Relaxed structures from a DFT study of EtCOOH adsorbed on Si0.5Ge0.5(100)-(2×1), with one H on each dimer atom

They can include metastable forms and reference structures, such as a clean host or a free molecule. Learned potentials proposed many of the starting structures, and made any amorphous part.

A slab (C3Ge28H30O2Si28), relaxed in r2SCAN+rVV10 with the first 32 atoms held:
91
Lattice="11.0667 0 0 0 11.0667 0 0 0 32" pbc="T T F"
H 3.598 0.842 5.015
H 9.121 0.841 5.006
H 4.704 1.916 5.021
H 10.257 1.954 5.036
H 0.807 3.582 5.037
H 6.372 3.599 5.017
H 1.93 4.685 5.029
H 7.483 4.721 5.046
H 9.133 6.326 5.044
H 3.584 6.371 5
H 4.724 7.489 5.036
H 10.237 7.505 5.044
H 0.831 9.102 5.049
H 6.342 9.119 5.042
H 1.928 10.234 5.017
H 7.467 10.225 5.018
Ge 2.767 0 5.959
Ge 8.3 0 5.959
Si 0 2.767 5.959
Ge 5.533 2.767 5.959
Ge 2.767 5.533 5.959
Si 8.3 5.533 5.959
Si 0 8.3 5.959
Si 5.533 8.3 5.959
Si 1.383 1.383 7.343
Ge 6.917 1.383 7.343
Si 4.15 4.15 7.343
Ge 9.683 4.15 7.343
Si 1.383 6.917 7.343
Si 6.917 6.917 7.343
Ge 4.15 9.683 7.343
Ge 9.683 9.683 7.343
Si 2.725 2.807 8.676
Si 0.051 5.512 8.704
Ge 5.532 5.533 8.721
Ge 2.753 8.277 8.741
Si 8.258 8.303 8.688
Si 5.549 11.048 8.714
Ge 11.065 0.046 8.759
Ge 8.333 2.741 8.786
Ge 4.119 1.385 9.986
Ge 9.667 6.902 9.986
Si 1.371 4.13 10.139
Si 6.932 4.161 10.058
Si 1.394 9.701 10.055
Si 9.719 1.403 10.227
Ge 4.154 6.912 10.221
Ge 6.905 9.666 10.167
Ge 5.53 2.783 11.368
Si 8.28 5.542 11.352
Ge 11.058 8.321 11.365
Si 2.767 11.056 11.353
Si 0.041 2.767 11.583
Ge 2.726 5.489 11.632
Si 5.53 8.301 11.63
Ge 8.343 11.063 11.627
Si 1.464 1.288 12.824
Si 6.983 6.84 12.83
Si 4.08 9.77 12.83
Ge 6.831 1.437 12.922
Ge 9.635 4.242 12.852
Ge 1.283 6.984 12.942
Si 9.78 9.615 12.901
Ge 4.218 4.072 12.965
Si 5.004 0.444 14.097
Ge 3.272 2.161 14.149
Si 6.073 5.07 14.098
Si 10.503 6.07 14.13
Ge 8.783 7.796 14.1
Ge 2.26 8.88 14.12
Si 0.506 10.595 14.068
Ge 7.783 3.318 14.153
H 5.36 0.025 15.486
O 2.556 5.281 15.498
H 5.767 5.487 15.503
H 10.777 5.703 15.546
H 8.354 8.165 15.531
H 0.162 11.005 15.463
H 2.866 2.456 15.596
H 8.186 2.985 15.601
H 2.659 8.56 15.573
H 4.203 6.558 16.41
H 0.583 3.785 16.481
C 2.62 5.591 16.666
O 3.617 6.351 17.156
C 0.978 3.865 17.493
H 1.707 3.066 17.63
C 1.615 5.227 17.721
H 0.853 6.015 17.683
H 0.161 3.705 18.197
H 2.086 5.303 18.701

A slab (C3Ge28H30O2Si28), relaxed in r2SCAN+rVV10 with the first 32 atoms held:
91
Lattice="11.0667 0 0 0 11.0667 0 0 0 32" pbc="T T F"
H 3.598 0.842 5.015
H 9.121 0.841 5.006
H 4.704 1.916 5.021
H 10.257 1.954 5.036
H 0.807 3.582 5.037
H 6.372 3.599 5.017
H 1.93 4.685 5.029
H 7.483 4.721 5.046
H 9.133 6.326 5.044
H 3.584 6.371 5
H 4.724 7.489 5.036
H 10.237 7.505 5.044
H 0.831 9.102 5.049
H 6.342 9.119 5.042
H 1.928 10.234 5.017
H 7.467 10.225 5.018
Ge 2.767 0 5.959
Ge 8.3 0 5.959
Si 0 2.767 5.959
Ge 5.533 2.767 5.959
Ge 2.767 5.533 5.959
Si 8.3 5.533 5.959
Si 0 8.3 5.959
Si 5.533 8.3 5.959
Si 1.383 1.383 7.343
Ge 6.917 1.383 7.343
Si 4.15 4.15 7.343
Ge 9.683 4.15 7.343
Si 1.383 6.917 7.343
Si 6.917 6.917 7.343
Ge 4.15 9.683 7.343
Ge 9.683 9.683 7.343
Si 2.724 2.808 8.675
Si 0.051 5.513 8.704
Ge 5.533 5.533 8.721
Ge 2.753 8.277 8.742
Si 8.259 8.302 8.688
Si 5.549 11.047 8.714
Ge 11.065 0.045 8.759
Ge 8.333 2.741 8.786
Ge 4.12 1.386 9.984
Ge 9.667 6.901 9.988
Si 1.371 4.132 10.138
Si 6.933 4.162 10.059
Si 1.394 9.7 10.055
Si 9.719 1.401 10.227
Ge 4.156 6.912 10.222
Ge 6.906 9.665 10.167
Ge 5.531 2.781 11.367
Si 8.28 5.543 11.355
Ge 11.06 8.319 11.367
Si 2.767 11.058 11.35
Si 0.039 2.769 11.58
Ge 2.727 5.49 11.632
Si 5.534 8.299 11.632
Ge 8.344 11.06 11.628
Si 1.462 1.291 12.82
Si 6.986 6.837 12.838
Si 4.083 9.772 12.825
Ge 6.834 1.437 12.921
Ge 9.636 4.243 12.852
Ge 1.284 6.98 12.947
Si 9.78 9.611 12.903
Ge 4.224 4.075 12.962
Si 5.005 0.446 14.094
Ge 3.273 2.163 14.14
Si 6.073 5.07 14.109
Si 10.511 6.061 14.142
Ge 8.789 7.791 14.109
Ge 2.258 8.887 14.108
Si 0.504 10.601 14.064
Ge 7.784 3.319 14.153
H 5.354 0.027 15.486
O 2.582 5.419 15.517
H 5.754 5.481 15.51
H 10.803 5.678 15.549
H 8.359 8.165 15.537
H 0.166 11.009 15.461
H 2.866 2.451 15.591
H 8.19 2.978 15.599
H 2.658 8.592 15.569
H 3.868 7.078 16.397
H 1.049 3.506 16.56
C 2.912 5.493 16.679
O 3.677 6.495 17.15
C 1.174 3.9 17.568
H 3.324 3.709 17.673
C 2.563 4.495 17.747
H 0.403 4.654 17.73
H 1.014 3.09 18.279
H 2.689 4.959 18.725

A slab (C3Ge28H30O2Si28), relaxed in r2SCAN+rVV10 with the first 32 atoms held:
91
Lattice="11.0667 0 0 0 11.0667 0 0 0 32" pbc="T T F"
H 3.598 0.842 5.015
H 9.121 0.841 5.006
H 4.704 1.916 5.021
H 10.257 1.954 5.036
H 0.807 3.582 5.037
H 6.372 3.599 5.017
H 1.93 4.685 5.029
H 7.483 4.721 5.046
H 9.133 6.326 5.044
H 3.584 6.371 5
H 4.724 7.489 5.036
H 10.237 7.505 5.044
H 0.831 9.102 5.049
H 6.342 9.119 5.042
H 1.928 10.234 5.017
H 7.467 10.225 5.018
Ge 2.767 0 5.959
Ge 8.3 0 5.959
Si 0 2.767 5.959
Ge 5.533 2.767 5.959
Ge 2.767 5.533 5.959
Si 8.3 5.533 5.959
Si 0 8.3 5.959
Si 5.533 8.3 5.959
Si 1.383 1.383 7.343
Ge 6.917 1.383 7.343
Si 4.15 4.15 7.343
Ge 9.683 4.15 7.343
Si 1.383 6.917 7.343
Si 6.917 6.917 7.343
Ge 4.15 9.683 7.343
Ge 9.683 9.683 7.343
Si 2.724 2.808 8.678
Si 0.051 5.512 8.706
Ge 5.53 5.532 8.718
Ge 2.752 8.276 8.741
Si 8.26 8.302 8.688
Si 5.548 11.048 8.714
Ge 0 0.046 8.759
Ge 8.335 2.743 8.786
Ge 4.116 1.383 9.988
Ge 9.665 6.899 9.989
Si 1.367 4.127 10.143
Si 6.932 4.165 10.056
Si 1.397 9.701 10.055
Si 9.733 1.415 10.225
Ge 4.149 6.905 10.219
Ge 6.905 9.665 10.164
Ge 5.535 2.778 11.363
Si 8.277 5.541 11.356
Ge 11.057 8.322 11.364
Si 2.763 11.057 11.359
Ge 8.356 0.004 11.605
Si 0.046 2.775 11.605
Ge 2.72 5.483 11.64
Si 5.525 8.293 11.619
Si 1.473 1.292 12.845
Si 6.971 6.84 12.824
Si 4.083 9.757 12.816
Ge 6.852 1.434 12.905
Ge 9.635 4.255 12.866
Si 9.779 9.629 12.889
Ge 4.226 4.059 12.968
Ge 1.272 6.985 12.952
Si 5.047 0.412 14.071
Ge 3.319 2.114 14.147
Ge 7.779 3.322 14.148
Si 6.068 5.077 14.112
Si 10.463 6.103 14.138
Ge 8.757 7.83 14.081
Ge 2.268 8.88 14.125
Si 0.509 10.593 14.066
O 0.624 3.411 15.171
H 5.739 5.491 15.509
H 8.329 8.204 15.51
H 0.155 10.993 15.465
H 5.405 11.061 15.46
H 3.009 2.345 15.631
H 8.174 2.971 15.598
H 10.688 5.817 15.579
H 2.672 8.556 15.574
H 3.066 4.63 15.958
H 1.842 5.891 16.04
H 10.306 2.081 16.387
C 0.591 3.378 16.381
C 2.387 5.154 16.63
O 10.818 2.568 17.051
C 1.44 4.188 17.317
H 2.985 5.687 17.37
H 1.983 3.472 17.944
H 0.759 4.705 18

A slab (C3Ge28H30O2Si28), relaxed in r2SCAN+rVV10 with the first 32 atoms held:
91
Lattice="11.0667 0 0 0 11.0667 0 0 0 32" pbc="T T F"
H 3.598 0.842 5.015
H 9.121 0.841 5.006
H 4.704 1.916 5.021
H 10.257 1.954 5.036
H 0.807 3.582 5.037
H 6.372 3.599 5.017
H 1.93 4.685 5.029
H 7.483 4.721 5.046
H 9.133 6.326 5.044
H 3.584 6.371 5
H 4.724 7.489 5.036
H 10.237 7.505 5.044
H 0.831 9.102 5.049
H 6.342 9.119 5.042
H 1.928 10.234 5.017
H 7.467 10.225 5.018
Ge 2.767 0 5.959
Ge 8.3 0 5.959
Si 0 2.767 5.959
Ge 5.533 2.767 5.959
Ge 2.767 5.533 5.959
Si 8.3 5.533 5.959
Si 0 8.3 5.959
Si 5.533 8.3 5.959
Si 1.383 1.383 7.343
Ge 6.917 1.383 7.343
Si 4.15 4.15 7.343
Ge 9.683 4.15 7.343
Si 1.383 6.917 7.343
Si 6.917 6.917 7.343
Ge 4.15 9.683 7.343
Ge 9.683 9.683 7.343
Si 2.725 2.808 8.675
Si 0.051 5.513 8.703
Ge 5.533 5.533 8.722
Ge 2.754 8.277 8.742
Si 8.258 8.302 8.688
Si 5.549 11.046 8.714
Ge 11.065 0.045 8.76
Ge 8.332 2.741 8.786
Ge 4.12 1.385 9.984
Ge 9.666 6.9 9.986
Si 1.374 4.134 10.136
Si 6.932 4.161 10.061
Si 1.394 9.699 10.055
Si 9.715 1.399 10.227
Ge 4.159 6.915 10.224
Ge 6.902 9.663 10.168
Ge 5.528 2.78 11.369
Si 8.28 5.544 11.355
Ge 11.057 8.318 11.365
Si 2.77 11.055 11.35
Si 0.04 2.77 11.571
Ge 2.731 5.493 11.632
Si 5.534 8.3 11.642
Ge 8.338 11.056 11.628
Si 1.457 1.29 12.809
Ge 9.637 4.238 12.845
Si 6.988 6.833 12.845
Si 4.078 9.771 12.836
Ge 6.83 1.435 12.923
Ge 1.289 6.987 12.943
Si 9.776 9.608 12.902
Ge 4.23 4.083 12.965
Si 5 0.449 14.104
Ge 3.265 2.169 14.129
Ge 7.787 3.315 14.147
Si 6.081 5.065 14.119
Si 10.518 6.056 14.131
Ge 8.793 7.786 14.115
Ge 2.25 8.892 14.12
Si 0.499 10.603 14.055
H 0.156 11.02 15.449
H 5.344 0.039 15.498
H 5.783 5.461 15.522
O 2.945 5.662 15.531
H 10.833 5.659 15.536
H 8.369 8.156 15.547
H 2.836 2.467 15.581
H 8.201 2.97 15.589
H 2.625 8.606 15.58
H 1.653 4.009 16.414
H 4.468 7.592 16.564
C 2.619 5.589 16.694
O 1.849 4.591 17.166
C 4.357 7.19 17.57
H 5.135 6.44 17.717
H 2.206 7.365 17.703
C 2.975 6.585 17.762
H 4.522 7.996 18.286
H 2.863 6.114 18.739

A slab (C3Ge28H30O2Si28), relaxed in r2SCAN+rVV10 with the first 32 atoms held:
91
Lattice="11.0667 0 0 0 11.0667 0 0 0 32" pbc="T T F"
H 3.598 0.842 5.015
H 9.121 0.841 5.006
H 4.704 1.916 5.021
H 10.257 1.954 5.036
H 0.807 3.582 5.037
H 6.372 3.599 5.017
H 1.93 4.685 5.029
H 7.483 4.721 5.046
H 9.133 6.326 5.044
H 3.584 6.371 5
H 4.724 7.489 5.036
H 10.237 7.505 5.044
H 0.831 9.102 5.049
H 6.342 9.119 5.042
H 1.928 10.234 5.017
H 7.467 10.225 5.018
Ge 2.767 0 5.959
Ge 8.3 0 5.959
Si 0 2.767 5.959
Ge 5.533 2.767 5.959
Ge 2.767 5.533 5.959
Si 8.3 5.533 5.959
Si 0 8.3 5.959
Si 5.533 8.3 5.959
Si 1.383 1.383 7.343
Ge 6.917 1.383 7.343
Si 4.15 4.15 7.343
Ge 9.683 4.15 7.343
Si 1.383 6.917 7.343
Si 6.917 6.917 7.343
Ge 4.15 9.683 7.343
Ge 9.683 9.683 7.343
Si 2.724 2.809 8.674
Si 0.05 5.513 8.704
Ge 5.534 5.533 8.719
Ge 2.754 8.276 8.742
Si 8.259 8.304 8.689
Si 5.549 11.047 8.715
Ge 11.066 0.041 8.76
Ge 8.332 2.741 8.787
Ge 4.118 1.387 9.983
Ge 9.665 6.9 9.988
Si 1.37 4.131 10.137
Si 6.932 4.164 10.06
Si 1.393 9.695 10.059
Si 9.717 1.396 10.224
Ge 4.165 6.917 10.219
Ge 6.907 9.668 10.17
Si 2.767 11.059 11.348
Ge 5.533 2.778 11.368
Si 8.277 5.547 11.357
Ge 11.052 8.317 11.374
Si 0.037 2.762 11.572
Ge 2.733 5.495 11.62
Si 5.536 8.305 11.638
Ge 8.34 11.064 11.634
Si 1.459 1.289 12.816
Ge 9.628 4.225 12.838
Si 6.984 6.84 12.848
Si 4.084 9.782 12.824
Ge 6.832 1.444 12.932
Ge 1.292 6.981 12.946
Si 9.777 9.616 12.912
Ge 4.226 4.076 12.957
Si 4.999 0.454 14.103
Ge 3.26 2.167 14.145
Si 6.069 5.075 14.121
Si 10.52 6.017 14.129
Ge 8.805 7.781 14.107
Ge 2.268 8.896 14.111
Si 0.506 10.6 14.067
Ge 7.781 3.324 14.166
H 5.346 0.033 15.492
H 5.729 5.491 15.514
H 8.384 8.146 15.549
H 0.169 11.008 15.463
H 2.83 2.479 15.585
H 8.196 2.98 15.604
O 10.829 5.463 15.65
H 2.678 8.6 15.563
H 2.307 4.927 15.704
H 2.952 6.446 16.336
H 0.471 7.281 16.331
C 2.536 5.477 16.619
C 0.156 6.305 16.742
H 3.313 4.927 17.152
H 9.461 6.96 17.177
C 1.292 5.637 17.48
O 10.156 6.465 17.626
H 0.922 4.665 17.819
H 1.508 6.233 18.37

A slab (C3Ge28H30O2Si28), relaxed in r2SCAN+rVV10 with the first 32 atoms held:
91
Lattice="11.0667 0 0 0 11.0667 0 0 0 32" pbc="T T F"
H 3.598 0.842 5.015
H 9.121 0.841 5.006
H 4.704 1.916 5.021
H 10.257 1.954 5.036
H 0.807 3.582 5.037
H 6.372 3.599 5.017
H 1.93 4.685 5.029
H 7.483 4.721 5.046
H 9.133 6.326 5.044
H 3.584 6.371 5
H 4.724 7.489 5.036
H 10.237 7.505 5.044
H 0.831 9.102 5.049
H 6.342 9.119 5.042
H 1.928 10.234 5.017
H 7.467 10.225 5.018
Ge 2.767 0 5.959
Ge 8.3 0 5.959
Si 0 2.767 5.959
Ge 5.533 2.767 5.959
Ge 2.767 5.533 5.959
Si 8.3 5.533 5.959
Si 0 8.3 5.959
Si 5.533 8.3 5.959
Si 1.383 1.383 7.343
Ge 6.917 1.383 7.343
Si 4.15 4.15 7.343
Ge 9.683 4.15 7.343
Si 1.383 6.917 7.343
Si 6.917 6.917 7.343
Ge 4.15 9.683 7.343
Ge 9.683 9.683 7.343
Si 2.724 2.808 8.675
Si 0.047 5.514 8.703
Ge 5.533 5.534 8.722
Ge 2.754 8.279 8.742
Si 8.258 8.302 8.69
Si 5.549 11.046 8.711
Ge 11.065 0.044 8.761
Ge 8.335 2.74 8.785
Ge 4.119 1.381 9.98
Ge 9.662 6.898 9.992
Si 1.368 4.134 10.134
Si 6.936 4.161 10.057
Si 1.394 9.699 10.059
Si 9.716 1.398 10.23
Ge 4.16 6.919 10.223
Ge 6.903 9.667 10.167
Ge 5.538 2.77 11.355
Si 8.275 5.54 11.364
Ge 11.059 8.315 11.369
Si 2.768 11.058 11.355
Si 0.038 2.77 11.576
Ge 2.729 5.493 11.62
Si 5.535 8.308 11.641
Ge 8.339 11.054 11.632
Si 1.457 1.294 12.817
Si 4.077 9.777 12.841
Ge 6.832 1.434 12.928
Ge 4.236 4.079 12.933
Ge 9.636 4.237 12.856
Si 6.983 6.842 12.851
Ge 1.294 6.985 12.945
Si 9.779 9.605 12.905
Si 4.995 0.459 14.109
Ge 3.264 2.185 14.13
Si 6.079 5.049 14.112
Si 10.526 6.05 14.142
Ge 8.8 7.783 14.122
Ge 2.251 8.893 14.128
Si 0.499 10.604 14.061
Ge 7.79 3.308 14.163
H 4.756 7.254 15.328
H 5.342 0.047 15.502
H 10.855 5.65 15.543
H 0.154 11.016 15.455
H 2.837 2.533 15.571
H 8.189 2.97 15.609
O 3.41 5.809 15.609
H 8.381 8.163 15.551
H 2.631 8.598 15.587
O 5.709 5.455 15.683
C 4.654 6.363 15.966
H 3.251 5.046 16.18
H 6.127 8.376 17.198
C 4.728 6.739 17.429
H 6.885 6.827 17.577
H 3.861 7.367 17.648
C 6.021 7.459 17.783
H 4.626 5.819 18.015
H 6.04 7.733 18.838

A slab (C3Ge28H30O2Si28), relaxed in r2SCAN+rVV10 with the first 32 atoms held:
91
Lattice="11.0667 0 0 0 11.0667 0 0 0 32" pbc="T T F"
H 3.598 0.842 5.015
H 9.121 0.841 5.006
H 4.704 1.916 5.021
H 10.257 1.954 5.036
H 0.807 3.582 5.037
H 6.372 3.599 5.017
H 1.93 4.685 5.029
H 7.483 4.721 5.046
H 9.133 6.326 5.044
H 3.584 6.371 5
H 4.724 7.489 5.036
H 10.237 7.505 5.044
H 0.831 9.102 5.049
H 6.342 9.119 5.042
H 1.928 10.234 5.017
H 7.467 10.225 5.018
Ge 2.767 0 5.959
Ge 8.3 0 5.959
Si 0 2.767 5.959
Ge 5.533 2.767 5.959
Ge 2.767 5.533 5.959
Si 8.3 5.533 5.959
Si 0 8.3 5.959
Si 5.533 8.3 5.959
Si 1.383 1.383 7.343
Ge 6.917 1.383 7.343
Si 4.15 4.15 7.343
Ge 9.683 4.15 7.343
Si 1.383 6.917 7.343
Si 6.917 6.917 7.343
Ge 4.15 9.683 7.343
Ge 9.683 9.683 7.343
Si 2.724 2.808 8.675
Si 0.049 5.513 8.702
Ge 5.534 5.533 8.721
Ge 2.754 8.276 8.741
Si 8.258 8.303 8.689
Si 5.548 11.05 8.714
Ge 11.064 0.045 8.76
Ge 8.333 2.739 8.787
Ge 4.121 1.391 9.987
Ge 9.665 6.899 9.988
Si 1.365 4.129 10.134
Si 6.934 4.162 10.059
Si 1.395 9.699 10.054
Si 9.715 1.397 10.23
Ge 4.16 6.915 10.222
Ge 6.905 9.669 10.166
Si 2.77 11.055 11.348
Ge 5.54 2.779 11.373
Si 8.283 5.537 11.357
Ge 11.056 8.321 11.365
Si 0.035 2.766 11.579
Ge 2.728 5.487 11.62
Si 5.536 8.307 11.633
Ge 8.339 11.057 11.636
Si 1.456 1.283 12.81
Si 6.994 6.847 12.831
Si 4.083 9.775 12.83
Ge 6.838 1.44 12.937
Ge 9.629 4.231 12.858
Ge 1.288 6.985 12.935
Si 9.779 9.605 12.91
Ge 4.227 4.08 12.96
Si 5.003 0.45 14.103
Ge 3.26 2.161 14.131
Si 6.07 5.103 14.115
Si 10.521 6.047 14.137
Ge 8.798 7.78 14.122
Ge 2.265 8.888 14.12
Si 0.506 10.595 14.064
Ge 7.775 3.323 14.175
H 5.342 0.037 15.497
H 10.853 5.651 15.538
H 8.368 8.154 15.549
H 0.167 11.01 15.458
H 2.826 2.465 15.575
H 8.194 2.97 15.61
O 5.678 5.705 15.606
H 2.667 8.579 15.571
H 3.093 6.094 15.655
H 5.054 3.893 16.408
H 2.535 4.611 16.436
C 2.912 5.619 16.621
C 5.336 4.904 16.735
H 2.126 6.18 17.126
O 6.461 4.724 17.545
C 4.186 5.582 17.452
H 4.511 6.6 17.699
H 6.712 5.59 17.888
H 4.019 5.051 18.392
